Relaxed crystal structures

MgHfOsSn (F-43m), relaxed in r2SCAN:
{"group": "F-43m", "cell": {"a": 6.556}, "sites": [["Sn", "4a", 0, 0, 0], ["Hf", "4b", 0.5, 0.5, 0.5], ["Os", "4c", 0.25, 0.25, 0.25], ["Mg", "4d", 0.75, 0.75, 0.75]]}

LiHfRhSn (F-43m), relaxed in r2SCAN:
{"group": "F-43m", "cell": {"a": 6.407}, "sites": [["Sn", "4a", 0, 0, 0], ["Hf", "4b", 0.5, 0.5, 0.5], ["Rh", "4c", 0.25, 0.25, 0.25], ["Li", "4d", 0.75, 0.75, 0.75]]}

NaHfIrSn (F-43m), relaxed in r2SCAN:
{"group": "F-43m", "cell": {"a": 6.577}, "sites": [["Sn", "4a", 0, 0, 0], ["Hf", "4b", 0.5, 0.5, 0.5], ["Ir", "4c", 0.25, 0.25, 0.25], ["Na", "4d", 0.75, 0.75, 0.75]]}
